Relaxed crystal structures

Sr2Ir3Be (P63/mmc), relaxed in r2SCAN:
{"group": "P6_3/mmc", "cell": {"a": 5.506, "c": 8.366}, "sites": [["Sr", "4f", "1/3", "2/3", 0.0679], ["Be", "2a", 0, 0, 0], ["Ir", "6h", 0.8345, 0.669, 0.25]]}

Sr2Ir3Zn (P63/mmc), relaxed in r2SCAN:
{"group": "P6_3/mmc", "cell": {"a": 5.501, "c": 8.825}, "sites": [["Sr", "4f", "1/3", "2/3", 0.0705], ["Zn", "2a", 0, 0, 0], ["Ir", "6h", 0.8313, 0.6626, 0.25]]}

Sr2MgIr3 (P63/mmc), relaxed in r2SCAN:
{"group": "P6_3/mmc", "cell": {"a": 5.604, "c": 8.796}, "sites": [["Sr", "4f", "1/3", "2/3", 0.072], ["Mg", "2a", 0, 0, 0], ["Ir", "6h", 0.8267, 0.6534, 0.25]]}

SrIr (P63/mmc), relaxed in r2SCAN:
{"group": "P6_3/mmc", "cell": {"a": 5.133, "c": 4.816}, "sites": [["Sr", "2c", "1/3", "2/3", 0.25], ["Ir", "2a", 0, 0, 0]]}

Sr2Ir3Al (P63/mmc), relaxed in r2SCAN:
{"group": "P6_3/mmc", "cell": {"a": 5.65, "c": 8.317}, "sites": [["Sr", "4f", "1/3", "2/3", 0.0703], ["Al", "2a", 0, 0, 0], ["Ir", "6h", 0.8288, 0.6576, 0.25]]}

Sr2OsIr3 (P63/mmc), relaxed in r2SCAN:
{"group": "P6_3/mmc", "cell": {"a": 5.527, "c": 8.58}, "sites": [["Sr", "4f", "1/3", "2/3", 0.0687], ["Os", "2a", 0, 0, 0], ["Ir", "6h", 0.8308, 0.6616, 0.25]]}
